Relaxed point defects in Y2Pt5Ga4 (P-3m1)

Each is one defect in a periodic cell, named by the atoms that it adds and removes. Nearby atoms may have rearranged, and its site needn't be the most stable one. Unless it was free, the lattice is the bulk crystal's, which may come from another functional.

One interstitial He atom (Ga12HePt15Y6), relaxed in r2SCAN with the lattice free:
34
Lattice="-6.5221 -3.7655 0 6.5221 -3.7655 0 0 0 12.4637" pbc="T T T"
Pt -2.185 -3.788 0.042
Pt 2.163 -3.788 0.042
Pt -0.011 -0.022 0.042
Ga -4.359 -2.532 1.117
Ga -0.01 -2.533 1.117
Ga 4.337 -2.533 1.117
Pt -0.011 -5.043 1.577
Pt -2.184 -1.277 1.577
Pt 2.163 -1.277 1.577
Y -2.185 -3.788 3.209
Y 2.163 -3.788 3.198
Y -0.011 -0.022 3.209
Pt -0.013 -5.044 4.679
Pt -2.182 -1.279 4.679
Pt 2.163 -1.274 4.679
Ga -2.159 -6.283 5.378
Ga -4.359 -2.563 5.378
Ga -0.037 -2.517 5.378
He 2.163 -3.788 6.274
Ga -0.037 -5.058 7.17
Ga -4.359 -5.013 7.17
Ga -2.159 -1.292 7.17
Pt -4.359 -2.535 7.869
Pt -0.013 -2.531 7.869
Pt 4.34 -2.531 7.869
Y -2.185 -3.788 9.339
Y 2.163 -3.788 9.35
Y -0.011 -0.022 9.339
Pt -4.359 -2.533 10.971
Pt -0.011 -2.532 10.971
Pt 4.338 -2.532 10.971
Ga -0.01 -5.043 11.431
Ga -2.185 -1.277 11.431
Ga 2.163 -1.278 11.431
